Relaxed surfaces of LiYGeSe4 (Pnma)

Miller indices refer to the conventional cell with roughly a = 13.7 Å, b = 8.0 Å, c = 6.5 Å. A slab's termination, or an adsorbate's site, needn't be the most stable one. Unless it was free, the lattice is the bulk crystal's, which may come from another functional.

A (010) slab (8 Ge, 8 Li, 32 Se and 8 Y atoms), relaxed in r2SCAN+rVV10 with the first 26 atoms held:
56
Lattice="6.4534 0 0 0 13.6866 0 0 0 31.5335" pbc="T T F"
Se 4.873 2.289 11.918
Se 4.807 9.132 11.918
Ge 3.801 1.148 13.738
Se 1.499 1.17 13.738
Y 0.117 3.709 13.738
Se 4.811 5.909 13.738
Se 1.728 8.013 13.738
Ge 5.879 7.991 13.738
Y 3.11 10.553 13.738
Se 4.869 12.752 13.738
Se 4.873 2.289 15.557
Se 4.807 9.132 15.557
Li 0 0 15.767
Li 3.227 6.843 15.767
Se 1.646 4.555 15.977
Se 1.581 11.398 15.977
Se 1.584 0.934 17.796
Y 3.343 3.134 17.796
Ge 0.574 5.695 17.796
Se 4.726 5.673 17.796
Se 1.643 7.778 17.796
Y 6.337 9.977 17.796
Ge 2.652 12.538 17.796
Se 4.954 12.516 17.796
Se 1.646 4.555 19.615
Se 1.581 11.398 19.615
Se 1.439 4.311 7.885
Li 2.972 6.367 7.893
Se 2.002 10.887 8.024
Se 1.699 0.82 9.302
Se 1.407 7.773 9.325
Se 5.073 12.606 9.498
Se 4.632 5.515 9.613
Ge 0.502 5.625 9.59
Ge 2.766 12.432 9.584
Y 3.041 3.13 9.903
Y 0.093 10.252 9.905
Li 6.443 0.088 11.515
Se 1.569 4.759 11.59
Li 3.258 6.893 11.646
Se 1.658 11.676 11.653
Se 4.795 2.085 19.943
Se 4.885 8.854 19.881
Li 0.031 13.637 19.888
Li 3.216 6.756 20.018
Y 6.267 3.713 21.63
Y 3.32 10.278 21.628
Ge 3.729 1.219 21.943
Se 1.405 1.329 21.92
Ge 5.993 8.097 21.949
Se 1.846 7.923 22.035
Se 4.926 6.023 22.232
Se 4.633 12.756 22.209
Se 5.228 9.643 23.509
Li 6.198 0.476 23.641
Se 4.666 2.532 23.649

A (010) slab (8 Ge, 8 Li, 32 Se and 8 Y atoms), relaxed in r2SCAN+rVV10 with the first 24 atoms held:
56
Lattice="6.4534 0 0 0 13.6866 0 0 0 31.3237" pbc="T T F"
Se 4.873 2.289 11.918
Se 4.807 9.132 11.918
Ge 3.801 1.148 13.738
Se 1.499 1.17 13.738
Y 0.117 3.709 13.738
Se 4.811 5.909 13.738
Se 1.728 8.013 13.738
Ge 5.879 7.991 13.738
Y 3.11 10.553 13.738
Se 4.869 12.752 13.738
Se 4.873 2.289 15.557
Se 4.807 9.132 15.557
Li 0 0 15.767
Li 3.227 6.843 15.767
Se 1.646 4.555 15.977
Se 1.581 11.398 15.977
Se 1.584 0.934 17.796
Y 3.343 3.134 17.796
Ge 0.574 5.695 17.796
Se 4.726 5.673 17.796
Se 1.643 7.778 17.796
Y 6.337 9.977 17.796
Ge 2.652 12.538 17.796
Se 4.954 12.516 17.796
Li 2.827 6.107 7.777
Li 0.399 12.95 7.777
Se 1.273 4.068 7.912
Se 1.953 10.911 7.912
Se 2.064 0.838 8.852
Se 1.163 7.681 8.852
Ge 0.332 5.56 9.468
Ge 2.895 12.403 9.468
Se 4.446 5.536 9.603
Se 5.234 12.379 9.603
Y 2.944 3.188 10.069
Y 0.282 10.032 10.069
Se 1.411 4.931 11.548
Se 1.816 11.774 11.548
Li 3.322 6.803 11.804
Li 6.358 13.646 11.804
Se 1.633 4.529 19.589
Se 1.594 11.372 19.589
Se 4.811 2.067 19.856
Se 4.869 8.91 19.856
Li 3.263 6.705 20.137
Li 6.418 13.548 20.137
Y 6.307 3.529 21.676
Y 3.373 10.372 21.676
Ge 3.678 1.209 21.906
Ge 6.002 8.052 21.906
Se 1.369 1.161 21.991
Se 1.858 8.004 21.991
Se 4.986 5.951 22.096
Se 4.694 12.795 22.096
Se 4.481 2.661 23.53
Se 5.199 9.504 23.53

A (121) slab (16 Ge, 16 Li, 64 Se and 16 Y atoms), relaxed in r2SCAN+rVV10 with the first 48 atoms held:
112
Lattice="15.1317 0 0 -5.5045 14.2185 0 0 0 28.8693" pbc="T T F"
Y 0.653 14.114 11.945
Y 13.624 0.068 12.066
Se 7.735 7.295 12.148
Se 10.737 0.206 12.161
Ge 5.396 7.359 12.192
Se 7.558 11.49 12.337
Se 10.31 4.141 12.682
Ge 2.66 1.054 12.752
Li 0 4.634 12.769
Li 7.566 4.634 12.769
Ge -2.66 8.213 12.786
Li -2.752 11.743 12.769
Li 4.814 11.743 12.769
Se 4.822 5.126 12.855
Se 2.069 11.996 13.2
Ge 9.735 1.908 13.345
Se 7.396 1.972 13.389
Se 4.395 9.061 13.376
Y 1.508 9.199 13.471
Y 8.975 9.372 13.592
Se -1.231 9.735 13.844
Se 1.698 2.772 13.946
Se -1.356 13.838 13.97
Se 1.396 6.489 14.314
Se 10.984 7.57 14.555
Se 13.736 0.222 14.9
Se 10.682 11.288 14.924
Se -1.521 4.324 15.025
Y 3.405 4.687 15.278
Y 10.871 4.861 15.398
Se 7.985 4.998 15.494
Se 4.983 12.088 15.48
Ge 2.644 12.152 15.525
Se 10.31 2.064 15.669
Se 7.558 8.934 16.014
Li 0 2.317 16.101
Li 7.566 2.317 16.101
Ge -0.093 5.847 16.084
Li -2.752 9.426 16.101
Li 4.814 9.426 16.101
Ge 9.72 13.005 16.118
Se 2.069 9.918 16.188
Se 4.822 2.57 16.532
Ge 6.983 6.7 16.677
Se 4.644 6.764 16.721
Se 1.642 13.854 16.708
Y -1.244 13.991 16.804
Y 6.222 14.165 16.924
Se 1.678 11.007 7.839
Se -1.314 4.829 8.148
Se -1.659 9.171 8.121
Se 2.072 2.732 8.452
Se 8.122 9.724 8.691
Se 10.274 2.532 8.763
Se 10.173 6.445 8.877
Y 10.825 8.972 9.016
Ge -0.129 10.576 9.25
Se 7.839 13.629 9.324
Se 7.411 0.275 9.423
Ge 8.097 2.435 9.426
Li -0.63 7.063 9.369
Li 10.641 0.08 9.55
Ge 0.274 3.797 9.525
Y 3.255 9.526 9.516
Li 2.717 0.488 9.616
Se 6.801 4.304 9.585
Li 7.777 7.111 9.557
Se 4.841 7.185 9.808
Se 4.85 11.665 9.863
Ge 7.227 11.477 9.957
Y 3.843 4.359 10.136
Y 11.776 4.585 10.112
Se -1.113 12.33 10.422
Se 1.413 5.49 10.727
Se 0.909 8.94 10.767
Se 4.315 1.849 11.232
Se 13.908 2.79 11.16
Se -1.785 6.463 11.614
Se 11.016 9.744 11.625
Se -4.239 13.828 11.576
Se 1.363 4.316 17.244
Se 1.486 0.232 17.294
Se -0.968 7.596 17.255
Se 8.064 12.21 17.638
Se -1.529 11.27 17.709
Se 11.47 5.119 18.103
Se 10.966 8.57 18.142
Se 13.493 1.729 18.447
Y 8.537 9.7 18.733
Y 0.604 9.475 18.757
Ge 5.152 2.582 18.913
Se 7.529 2.394 19.007
Se 7.539 6.875 19.062
Li 4.602 6.949 19.313
Se 5.579 9.756 19.284
Ge -3.026 10.263 19.345
Li 9.662 13.572 19.253
Li 1.738 13.98 19.319
Y 9.125 4.534 19.354
Ge 4.282 11.624 19.443
Se 4.968 13.785 19.447
Se 4.54 0.431 19.546
Li -2.122 6.997 19.5
Ge 12.509 3.483 19.619
Y 1.555 5.088 19.854
Se 2.206 7.615 19.992
Se 2.105 11.527 20.106
Se 4.257 4.336 20.178
Se 10.307 11.327 20.417
Se -1.093 4.889 20.748
Se -1.438 9.231 20.722
Se 10.702 3.053 21.031

A (011) slab (12 Ge, 12 Li, 48 Se and 12 Y atoms), relaxed in r2SCAN+rVV10 with the first 34 atoms held:
84
Lattice="10.3696 0 0 0 13.6866 0 0 0 30.633" pbc="T T F"
Se 2.664 8.013 12.701
Se 7.848 12.516 12.701
Li 0 0 12.791
Li 5.185 6.843 12.791
Se 2.521 1.17 12.88
Se 7.706 5.673 12.88
Y 6.846 3.134 13.962
Y 1.661 3.709 13.962
Se 9.55 2.289 14.159
Se 4.365 4.555 14.159
Se 9.509 9.132 14.21
Se 4.325 11.398 14.21
Ge 1.231 7.991 14.503
Ge 6.416 12.538 14.503
Li 3.177 0 15.317
Se 5.751 0.934 15.339
Se 0.566 5.909 15.339
Li 8.361 6.843 15.317
Se 5.787 7.778 15.294
Se 0.603 12.752 15.294
Ge 10.307 1.148 16.13
Ge 5.123 5.695 16.13
Se 2.029 2.289 16.423
Se 7.213 4.555 16.423
Se 1.988 9.132 16.474
Se 7.173 11.398 16.474
Y 4.693 9.977 16.671
Y 9.877 10.553 16.671
Li 6.353 0 17.842
Li 1.169 6.843 17.842
Se 9.017 8.013 17.753
Se 3.832 12.516 17.753
Se 8.875 1.17 17.932
Se 3.69 5.673 17.932
Se 0.833 0.127 7.707
Se 6.017 6.716 7.707
Li 3.223 0.054 8.267
Li 8.408 6.789 8.267
Se 3.422 2.541 9.012
Se 8.607 4.302 9.012
Se 3.137 9.145 9.053
Se 8.322 11.385 9.053
Y 0.524 2.566 9.29
Y 5.709 4.277 9.29
Ge 4.956 7.779 9.524
Ge 10.141 12.75 9.524
Se 9.686 7.698 10.158
Se 4.501 12.832 10.158
Li 1.831 7.267 10.436
Li 7.015 13.263 10.436
Se 9.315 0.967 10.688
Se 4.131 5.876 10.688
Ge 4.015 1.268 11.1
Ge 9.199 5.575 11.1
Se 6.068 9.045 11.245
Se 0.883 11.484 11.245
Se 6.159 2.282 11.284
Se 0.974 4.561 11.284
Y 8.756 10.054 11.592
Y 3.571 10.476 11.592
Se 5.495 2.219 19.183
Y 2.79 3.134 19.2
Y 7.975 3.709 19.2
Se 0.31 4.624 19.183
Se 5.407 9.116 19.213
Se 0.222 11.414 19.213
Ge 7.535 8.095 19.619
Ge 2.35 12.435 19.619
Se 2.307 7.77 19.894
Se 7.491 12.76 19.894
Li 9.733 0.491 20.282
Li 4.548 6.352 20.282
Se 1.866 0.837 20.521
Se 7.05 6.006 20.521
Ge 6.496 0.93 21.004
Ge 1.311 5.913 21.004
Y 0.569 9.328 21.201
Y 5.753 11.202 21.201
Se 8.072 9.516 21.491
Se 2.887 11.014 21.491
Se 8.304 2.303 21.595
Se 3.12 4.54 21.595
Se 10.321 6.912 22.549
Se 5.136 13.617 22.549

A (201) slab (12 Ge, 12 Li, 48 Se and 12 Y atoms), relaxed in r2SCAN+rVV10 with the first 40 atoms held:
84
Lattice="8.1168 0 0 0 18.8124 0 0 0 30.2933" pbc="T T F"
Se 6.088 11.213 12.245
Se 6.088 1.767 12.288
Se 2.029 11.443 12.345
Se 2.029 1.88 12.511
Y 6.088 4.574 12.517
Li 0 0 12.799
Li 4.058 0 12.799
Y 2.029 14.239 13.081
Se 6.088 16.933 13.087
Se 6.088 7.37 13.253
Se 2.029 17.046 13.31
Se 2.029 7.599 13.353
Ge 2.029 9.847 14.005
Se 4.268 4.443 14.727
Se 7.907 4.443 14.727
Se 4.268 13.804 14.774
Se 7.907 13.804 14.774
Ge 6.088 15.369 14.777
Y 6.088 11.606 15.034
Li 0 7.192 15.147
Li 4.058 7.192 15.147
Y 2.029 2.779 15.259
Se 0.21 0.58 15.519
Se 3.849 0.58 15.519
Ge 2.029 17.828 15.516
Se 0.21 9.942 15.567
Se 3.849 9.942 15.567
Ge 6.088 4.537 16.288
Se 6.088 6.786 16.94
Se 2.029 7.015 17.04
Se 6.088 16.151 16.983
Y 6.088 0.146 17.212
Se 2.029 16.265 17.206
Li 0 14.385 17.494
Li 4.058 14.385 17.494
Y 2.029 9.811 17.776
Se 6.088 12.505 17.782
Se 6.088 2.942 17.948
Se 2.029 3.172 18.048
Se 2.029 12.618 18.006
Se 2.016 15.977 7.638
Se 5.797 2.259 8.212
Se 2.008 12.07 8.527
Se 1.955 2.431 8.601
Li 7.819 3.556 8.649
Y 1.997 18.477 8.86
Ge 2.016 14.235 9.199
Se 7.948 8.829 9.987
Se 4.264 8.853 9.969
Ge 5.999 1.032 10.063
Se 7.76 18.131 10.131
Se 4.301 18.097 10.22
Li 0.224 11.367 10.474
Li 3.827 11.378 10.468
Y 6.076 15.908 10.578
Se 0.243 4.986 10.71
Se 3.843 5.014 10.744
Y 2.067 7.324 10.687
Ge 2.087 3.426 10.769
Se 0.213 14.348 10.846
Se 3.836 14.325 10.833
Ge 6.099 8.935 11.487
Ge 2.041 5.45 18.806
Se 4.272 0.037 19.447
Se 7.895 0.06 19.46
Se 7.902 9.371 19.549
Ge 6.145 10.959 19.524
Y 6.126 7.06 19.607
Se 4.301 9.399 19.584
Y 2.018 17.289 19.715
Li 4.283 3.018 19.819
Li 7.885 3.006 19.826
Se 0.243 15.1 20.073
Ge 1.94 13.353 20.23
Se 3.702 15.066 20.162
Se 0.206 5.532 20.325
Se 3.889 5.555 20.306
Ge 6.075 0.15 21.094
Y 6.055 14.721 21.433
Li 3.761 10.829 21.645
Se 6.013 11.954 21.693
Se 6.066 2.315 21.766
Se 1.739 12.126 22.081
Se 6.074 17.22 22.656
